Relaxed structures from a DFT study of interstitial Cu at the As core of the 90° Shockley partial in GaAs (F-43m)

They can include metastable forms and reference structures, such as a clean host or a free molecule. Learned potentials proposed many of the starting structures, and made any amorphous part.

The defect in the dipole's cell (As288CuGa288, charge +1), relaxed in r2SCAN:
577
Lattice="19.6274 -19.6999 0.0151 21.968 19.6999 -0.0305 0 0 16.0337" pbc="T T T"
As 22.627 -13.532 0.006
Ga 18.002 -12.709 0.008
As 10.978 -10.271 0.015
As 17.968 -10.251 0.008
As 24.881 -10.229 0.003
Ga 20.285 -9.434 0.007
As 20.314 -6.977 0.011
As 27.204 -6.981 0.005
Ga 15.696 -6.151 0.003
Ga 22.63 -6.153 0.01
Ga 29.51 -6.185 0.021
Ga 8.602 -6.133 0.011
As 8.512 -3.668 0.014
As 15.816 -3.691 0.002
As 22.732 -3.697 0.017
As 29.558 -3.736 0.021
Ga 3.824 -2.873 0.005
Ga 18.176 -2.877 0.008
Ga 25.047 -2.865 0.013
As 18.503 -0.431 0.008
As 25.313 -0.411 0.02
Ga 1.139 0.424 0.006
Ga 20.827 0.424 -0.003
Ga 27.632 0.438 0.012
As 35.46 2.822 0.002
As 21.135 2.869 0.003
As 28.133 2.851 0.002
As 14.351 3.002 -0.003
Ga 23.471 3.704 0.005
Ga 37.764 3.712 -0.018
Ga 16.642 3.752 -0.001
As 30.593 6.072 0.015
As 16.712 6.185 0.004
As 23.583 6.16 0
Ga 32.93 6.934 -0.012
Ga 19.009 6.992 -0.003
Ga 25.914 6.973 0.004
As 12.136 9.426 -0.015
As 19.029 9.438 -0.005
As 25.95 9.435 -0.005
Ga 14.437 10.214 0.017
Ga 28.278 10.247 0.001
Ga 21.328 10.263 -0.011
As 14.415 12.65 0.047
As 21.291 12.718 -0.02
As 28.253 12.717 -0.014
Ga 16.702 13.464 -0.019
Ga 23.594 13.54 -0.02
Ga 18.873 16.792 -0.023
As 3.486 -0.416 0.059
Ga 7.902 0.427 0.066
Ga 30.568 3.572 0.059
Ga 31.875 -3.003 0.161
Ga 13.891 0.62 0.25
As 32.446 -0.623 0.682
Ga 11.62 0.622 1.332
As 34.739 -0.625 1.739
Ga 12.174 -6.069 1.946
As 12.231 -3.58 1.862
As 10.964 2.94 1.904
As 17 -16.817 2.004
Ga 19.297 -15.979 2.01
As 19.176 -13.529 2.009
As 26.047 -13.497 1.992
Ga 14.468 -12.753 2.01
Ga 21.478 -12.706 2.008
As 14.464 -10.269 2.007
As 21.441 -10.254 2.008
As 28.31 -10.25 1.994
Ga 30.62 -9.498 2.003
Ga 9.816 -9.407 2.022
Ga 16.797 -9.44 2.014
Ga 23.742 -9.425 2.01
As 30.61 -7.075 2.008
As 16.833 -6.971 2.022
As 23.767 -6.976 2.011
As 9.829 -6.912 2.011
Ga 19.168 -6.159 2.018
Ga 26.073 -6.166 2.006
As 5.034 -3.677 2.018
As 19.283 -3.699 2.028
As 26.155 -3.713 2.008
Ga 35.117 -3.041 1.99
Ga 21.617 -2.865 2.021
Ga 28.462 -2.924 2.018
Ga 14.666 -2.827 1.986
As 28.732 -0.465 1.97
As 21.883 -0.412 2.029
Ga 17.472 0.424 2.03
Ga 24.211 0.436 2.01
Ga 39.344 0.437 1.979
As 4.242 2.877 1.997
As 17.711 2.872 2.006
As 24.611 2.875 2.012
Ga 34.156 3.566 1.995
Ga 20.02 3.701 2.009
Ga 26.991 3.685 2.021
Ga 6.492 3.768 1.962
Ga 13.211 3.829 1.978
As 27.078 6.149 2.012
As 34.098 6.066 1.987
As 13.269 6.245 2.004
As 20.13 6.155 2.003
Ga 29.435 6.927 2.026
Ga 8.704 7.023 1.952
Ga 15.579 6.986 2.007
Ga 22.44 6.986 2.003
As 15.587 9.419 2.014
As 22.477 9.444 1.996
As 29.463 9.419 2.005
Ga 17.88 10.237 2.001
Ga 24.792 10.267 1.997
As 17.847 12.683 1.994
As 24.769 12.729 1.988
Ga 20.133 13.518 1.988
Ga 27.086 13.558 1.992
As 20.032 15.971 1.976
Ga 22.309 16.81 1.974
As 22.024 19.271 1.983
Ga 32.899 -6.298 2.092
Ga 7.351 -2.81 2.057
As 15.168 -0.406 2.069
Ga 4.653 0.433 2.056
As 31.702 2.761 2.114
As 32.859 -3.87 2.189
As 7.039 -0.352 2.198
Ga 31.004 0.387 2.389
As 11.751 -0.369 3.668
Ga 35.741 0.414 3.834
Ga 11.168 -2.77 3.918
As 38.125 -0.43 3.898
Ga 9.858 3.818 3.937
As 20.45 -16.821 4.014
Ga 22.734 -15.982 4.016
As 15.681 -13.544 4.009
As 22.621 -13.536 4.014
Ga 18.001 -12.717 4.011
Ga 24.91 -12.71 4.01
As 10.981 -10.271 4.02
As 17.972 -10.258 4.013
As 24.867 -10.268 4.012
Ga 27.162 -9.468 4.003
Ga 13.302 -9.4 4.003
Ga 20.29 -9.438 4.013
As 20.325 -6.982 4.015
As 27.159 -7.038 4.01
As 13.32 -6.908 3.985
Ga 29.47 -6.327 4.012
Ga 22.639 -6.151 4.014
Ga 15.675 -6.12 4.023
Ga 8.674 -6.025 4.022
As 29.453 -3.915 4.004
As 36.257 -3.775 4.007
As 15.763 -3.65 4.037
As 22.751 -3.696 4.016
As 8.696 -3.512 4.026
Ga 3.804 -2.887 4.014
Ga 18.143 -2.858 4.029
Ga 25.067 -2.871 4.012
As 3.481 -0.427 4.018
As 25.323 -0.418 4.002
Ga 1.162 0.43 3.999
Ga 27.64 0.392 3.95
As 28.139 2.824 4.035
As 14.286 2.885 3.967
As 21.138 2.874 4.017
As 35.431 2.853 3.976
As 7.575 2.996 3.989
Ga 16.587 3.69 4.006
Ga 23.474 3.712 4.013
Ga 37.764 3.699 3.967
As 16.687 6.139 4.008
As 9.847 6.243 3.95
As 23.59 6.171 4.009
Ga 32.938 6.934 3.999
Ga 12.14 7.027 4.007
Ga 18.988 6.962 4.006
Ga 25.922 6.993 4.01
As 12.132 9.45 4.011
As 19.02 9.412 4.001
As 25.969 9.461 4.001
Ga 14.447 10.193 4.026
Ga 21.319 10.248 4.001
Ga 28.303 10.29 4
As 21.287 12.703 3.992
As 28.309 12.777 3.991
Ga 16.702 13.477 4.003
Ga 23.587 13.527 3.991
As 23.476 15.983 3.981
Ga 18.871 16.815 3.965
As 18.467 -0.41 4.086
Ga 14.051 0.422 4.062
Ga 20.813 0.428 4.054
Ga 30.567 3.602 4.111
As 30.593 6.09 4.058
As 14.434 12.618 4.051
Ga 31.673 -3.051 4.194
Ga 8.059 0.613 4.261
As 31.146 -0.646 4.707
Ga 10.324 0.616 5.355
As 28.871 -0.615 5.802
As 34.825 -0.484 5.859
Ga 39.276 0.421 5.918
As 10.944 2.935 5.918
As 16.97 -16.826 6.007
Ga 19.278 -15.991 6.015
As 19.164 -13.538 6.019
As 26.047 -13.495 6.027
Ga 14.509 -12.708 6.013
Ga 21.469 -12.716 6.02
As 21.433 -10.262 6.02
As 14.486 -10.238 6.004
As 28.312 -10.249 6.008
Ga 30.615 -9.474 6.033
Ga 9.818 -9.408 6.024
Ga 16.815 -9.427 6.015
Ga 23.735 -9.435 6.015
As 16.852 -6.966 6.013
As 23.758 -6.987 6.02
As 30.608 -7.047 6.039
As 9.828 -6.914 6.025
Ga 19.186 -6.153 6.018
Ga 26.064 -6.193 6.019
Ga 12.171 -6.069 6.008
As 5.013 -3.704 6.011
As 19.307 -3.696 6.018
As 26.129 -3.747 6.022
As 12.221 -3.575 6.005
Ga 28.433 -3.019 5.996
Ga 21.645 -2.863 6.023
Ga 35.093 -2.949 5.985
Ga 7.322 -2.834 6.013
As 21.958 -0.415 6.032
Ga 4.502 0.438 6.042
Ga 24.29 0.437 6.024
As 4.239 2.889 6.008
As 17.688 2.867 6.019
As 24.611 2.882 6.019
Ga 13.233 3.735 5.978
Ga 20.01 3.695 6.016
Ga 26.974 3.693 6.011
Ga 34.24 3.682 6.016
Ga 6.502 3.77 6.02
As 34.158 6.147 5.999
As 13.257 6.177 5.999
As 20.122 6.152 6.014
As 27.075 6.157 6.015
Ga 8.71 7.017 5.971
Ga 15.563 6.956 6.012
Ga 22.436 6.98 6.011
Ga 29.419 6.969 6.034
As 15.586 9.389 6.02
As 22.474 9.437 6.007
As 29.456 9.446 6.012
Ga 17.879 10.219 6.004
Ga 24.79 10.256 6.006
As 17.854 12.663 5.994
As 24.761 12.716 5.996
Ga 20.13 13.526 5.991
Ga 27.078 13.536 5.992
As 20.026 15.984 5.974
Ga 22.306 16.823 5.98
As 22.004 19.284 5.957
Ga 32.911 -6.299 6.062
As 32.882 -3.87 6.112
Ga 14.628 -2.797 6.062
As 6.794 -0.412 6.099
Ga 17.304 0.428 6.083
As 31.914 2.816 6.112
As 14.91 -0.342 6.203
Ga 32.588 0.429 6.339
As 10.196 -0.397 7.677
Ga 35.95 0.38 7.832
Ga 10.828 -2.797 7.921
Ga 9.872 3.787 7.936
As 20.44 -16.822 8.021
Ga 22.727 -15.985 8.026
As 15.683 -13.535 8.021
As 22.626 -13.531 8.024
Ga 18.001 -12.71 8.025
Ga 24.907 -12.668 8.019
As 10.982 -10.261 8.031
As 17.971 -10.249 8.025
As 24.882 -10.227 8.021
Ga 13.313 -9.426 8.012
Ga 20.29 -9.43 8.025
Ga 27.185 -9.423 8.012
As 20.326 -6.972 8.027
As 27.206 -6.979 8.024
As 13.352 -6.949 7.992
Ga 29.513 -6.19 8.041
Ga 8.602 -6.132 8.03
Ga 15.699 -6.148 8.02
Ga 22.645 -6.147 8.027
As 36.248 -3.798 7.973
As 8.512 -3.667 8.034
As 15.819 -3.688 8.019
As 22.764 -3.688 8.029
As 29.568 -3.737 8.036
Ga 3.824 -2.873 8.024
Ga 18.179 -2.874 8.026
Ga 25.09 -2.86 8.029
As 18.506 -0.427 8.025
As 25.494 -0.417 7.963
As 38.254 -0.439 7.951
Ga 1.132 0.424 8.022
Ga 20.834 0.425 8.015
Ga 27.9 0.415 7.964
As 35.452 2.816 7.996
As 7.627 2.894 8.003
As 21.137 2.872 8.021
As 28.184 2.857 7.989
As 14.347 3.004 8.017
Ga 23.474 3.708 8.022
Ga 37.758 3.706 7.993
Ga 16.639 3.756 8.02
As 30.601 6.107 8.024
As 9.84 6.216 7.971
As 16.709 6.187 8.024
As 23.583 6.163 8.019
Ga 32.941 6.948 8.005
Ga 12.138 6.996 8.001
Ga 19.005 6.995 8.018
Ga 25.917 6.97 8.022
As 12.132 9.424 8.013
As 19.028 9.44 8.017
As 25.952 9.434 8.014
Ga 14.443 10.183 8.021
Ga 28.278 10.25 8.022
Ga 21.326 10.266 8.009
As 14.428 12.609 8.037
As 21.29 12.721 8
As 28.254 12.719 8.007
Ga 16.701 13.461 7.988
Ga 23.593 13.542 8
As 23.488 15.999 7.988
Ga 18.866 16.796 7.977
As 3.482 -0.416 8.076
Ga 7.903 0.428 8.088
Ga 30.591 3.625 8.066
Ga 31.893 -3.032 8.166
Ga 13.887 0.623 8.269
As 32.454 -0.636 8.56
Ga 11.616 0.622 9.36
As 34.753 -0.625 9.697
As 12.232 -3.58 9.88
As 10.963 2.941 9.925
As 16.989 -16.82 10.018
Ga 19.289 -15.981 10.026
As 19.174 -13.53 10.026
As 26.046 -13.495 10.009
Ga 14.469 -12.754 10.026
Ga 21.476 -12.705 10.026
As 14.467 -10.269 10.023
As 21.444 -10.252 10.026
As 28.306 -10.246 10.013
Ga 30.61 -9.482 10.029
Ga 9.818 -9.408 10.041
Ga 16.799 -9.439 10.03
Ga 23.746 -9.42 10.029
As 30.602 -7.057 10.041
As 16.838 -6.969 10.037
As 23.777 -6.97 10.03
As 9.83 -6.913 10.03
Ga 19.174 -6.156 10.032
Ga 26.085 -6.154 10.029
Ga 12.175 -6.069 9.964
As 5.032 -3.677 10.037
As 19.297 -3.695 10.039
As 26.185 -3.701 10.033
Ga 35.112 -3.046 9.986
Ga 21.636 -2.861 10.029
Ga 14.666 -2.827 10.003
As 28.804 -0.453 10.039
As 21.947 -0.412 10.01
Ga 17.471 0.428 10.044
Ga 24.307 0.424 9.971
Ga 39.302 0.43 9.974
As 4.241 2.878 10.015
As 17.71 2.876 10.024
As 24.634 2.87 10.013
Ga 34.146 3.555 9.999
Ga 20.02 3.704 10.025
Ga 27.016 3.659 10.03
Ga 6.49 3.77 9.981
Ga 13.21 3.83 9.998
As 27.09 6.131 10.019
As 34.104 6.061 9.998
As 13.269 6.245 10.024
As 20.129 6.157 10.021
Ga 29.442 6.926 10.048
Ga 8.703 7.026 9.971
Ga 15.578 6.988 10.029
Ga 22.44 6.987 10.022
As 15.584 9.421 10.037
As 22.476 9.445 10.015
As 29.465 9.418 10.024
Ga 17.875 10.245 10.02
Ga 24.792 10.266 10.015
As 17.838 12.692 10.012
As 24.767 12.729 10.007
Ga 20.125 13.525 10.003
Ga 27.085 13.558 10.012
As 20.018 15.977 9.987
Ga 22.297 16.814 9.988
As 21.995 19.273 9.987
Ga 32.915 -6.356 10.072
As 32.891 -3.958 10.148
Ga 28.499 -2.907 10.05
Ga 7.349 -2.809 10.076
As 15.168 -0.406 10.084
Ga 4.649 0.433 10.074
As 31.703 2.771 10.09
As 7.036 -0.351 10.217
Ga 31.096 0.371 10.308
As 11.756 -0.372 11.69
Ga 11.169 -2.772 11.936
As 38.125 -0.429 11.924
Ga 35.722 0.388 11.856
As 20.445 -16.82 12.029
Ga 22.731 -15.979 12.032
As 15.676 -13.553 12.025
As 22.624 -13.531 12.03
Ga 17.995 -12.722 12.028
Ga 24.914 -12.699 12.027
As 10.983 -10.279 12.037
As 17.97 -10.262 12.029
As 24.879 -10.253 12.03
Ga 13.302 -9.403 12.019
Ga 20.288 -9.44 12.03
Ga 27.176 -9.437 12.021
As 20.325 -6.983 12.031
As 27.187 -7 12.034
As 13.322 -6.911 12.001
Ga 22.638 -6.151 12.03
Ga 29.491 -6.219 12.043
Ga 15.676 -6.12 12.038
Ga 8.674 -6.027 12.04
As 36.241 -3.754 12.029
As 15.767 -3.65 12.05
As 22.754 -3.697 12.029
As 8.696 -3.513 12.043
Ga 3.796 -2.885 12.029
Ga 18.148 -2.857 12.038
Ga 25.072 -2.871 12.034
As 32.428 -0.652 12.043
As 3.466 -0.426 12.03
As 25.327 -0.42 12.002
Ga 1.142 0.428 12.006
Ga 20.841 0.423 12.038
Ga 27.652 0.39 12.037
As 35.411 2.836 11.989
As 14.288 2.884 11.984
As 21.146 2.871 12.024
As 7.575 2.998 12.006
Ga 16.587 3.695 12.025
Ga 23.486 3.7 12.019
Ga 37.744 3.686 11.983
Ga 9.857 3.821 11.956
As 16.685 6.144 12.031
As 9.847 6.247 11.968
As 23.596 6.162 12.019
Ga 32.941 6.922 12.015
Ga 12.139 7.034 12.025
Ga 18.987 6.966 12.024
Ga 25.929 6.981 12.019
As 19.016 9.417 12.019
As 12.132 9.457 12.028
As 25.972 9.452 12.014
Ga 21.315 10.251 12.018
Ga 28.304 10.284 12.02
As 21.28 12.707 12.009
As 28.309 12.773 12.009
Ga 16.692 13.496 12.02
Ga 23.581 13.529 12.007
As 23.467 15.986 11.996
Ga 18.862 16.819 11.982
As 29.516 -3.786 12.068
Ga 31.8 -2.999 12.122
As 18.486 -0.41 12.085
Ga 14.055 0.421 12.08
As 28.147 2.821 12.06
Ga 30.578 3.572 12.116
As 30.6 6.071 12.075
Ga 14.446 10.205 12.051
As 14.427 12.629 12.075
Ga 8.06 0.615 12.28
Cu 30.678 -0.448 13.45
Ga 10.323 0.616 13.369
Ga 39.276 0.419 13.943
As 10.944 2.936 13.934
As 16.962 -16.828 14.025
Ga 19.271 -15.995 14.031
As 19.161 -13.541 14.036
As 26.048 -13.491 14.043
Ga 14.506 -12.713 14.03
Ga 21.466 -12.72 14.036
As 21.429 -10.267 14.037
As 14.483 -10.243 14.021
As 28.315 -10.24 14.024
Ga 30.615 -9.453 14.044
Ga 9.818 -9.414 14.04
Ga 16.812 -9.43 14.031
Ga 23.729 -9.441 14.031
As 16.848 -6.969 14.028
As 23.744 -6.998 14.038
As 9.829 -6.918 14.041
Ga 19.181 -6.156 14.033
Ga 26.046 -6.202 14.038
Ga 12.171 -6.071 14.024
As 5.011 -3.704 14.025
As 19.3 -3.699 14.031
As 12.223 -3.577 14.021
Ga 21.637 -2.868 14.033
Ga 35.103 -2.928 14.034
Ga 7.319 -2.833 14.028
As 34.947 -0.452 14.001
As 21.94 -0.419 14.037
Ga 24.263 0.433 14.024
As 4.239 2.89 14.023
As 17.693 2.865 14.032
As 24.61 2.877 14.033
Ga 13.235 3.734 13.994
Ga 20.015 3.69 14.026
Ga 26.973 3.694 14.034
Ga 34.235 3.665 14.039
Ga 6.501 3.773 14.035
As 20.126 6.147 14.026
As 34.157 6.134 14.02
As 13.259 6.177 14.012
As 27.074 6.155 14.032
Ga 8.71 7.025 13.987
Ga 15.561 6.967 14.035
Ga 22.44 6.974 14.023
As 15.581 9.405 14.049
As 22.474 9.433 14.019
As 29.459 9.432 14.03
Ga 17.876 10.227 14.022
Ga 24.79 10.252 14.017
As 17.846 12.672 14.012
As 24.76 12.714 14.009
Ga 20.125 13.529 14.01
Ga 27.076 13.536 14.007
As 20.018 15.986 13.993
Ga 22.299 16.823 13.998
As 22.005 19.284 13.978
As 30.614 -7.023 14.052
Ga 32.913 -6.26 14.092
As 26.101 -3.77 14.05
As 32.882 -3.832 14.134
Ga 28.377 -2.961 14.058
Ga 14.632 -2.798 14.076
As 28.547 -0.561 14.075
As 6.788 -0.411 14.112
Ga 4.496 0.437 14.053
Ga 17.318 0.424 14.09
As 31.911 2.787 14.138
Ga 29.424 6.95 14.052
As 14.921 -0.344 14.216
Ga 32.675 0.417 14.423
As 10.194 -0.397 15.688
Ga 10.827 -2.797 15.935
As 20.44 -16.823 16.036
Ga 22.727 -15.985 16.041
As 15.684 -13.532 16.04
Ga 24.907 -12.668 16.036
Ga 13.309 -9.431 16.029
Ga 27.185 -9.424 16.029
As 13.349 -6.954 16.008
As 36.252 -3.798 16.012
As 38.307 -0.441 16.006
Ga 36.027 0.4 15.967
As 7.628 2.894 16.017
Ga 9.872 3.789 15.951
As 9.842 6.219 15.984
Ga 12.141 6.997 16.013
As 23.489 15.997 16.002
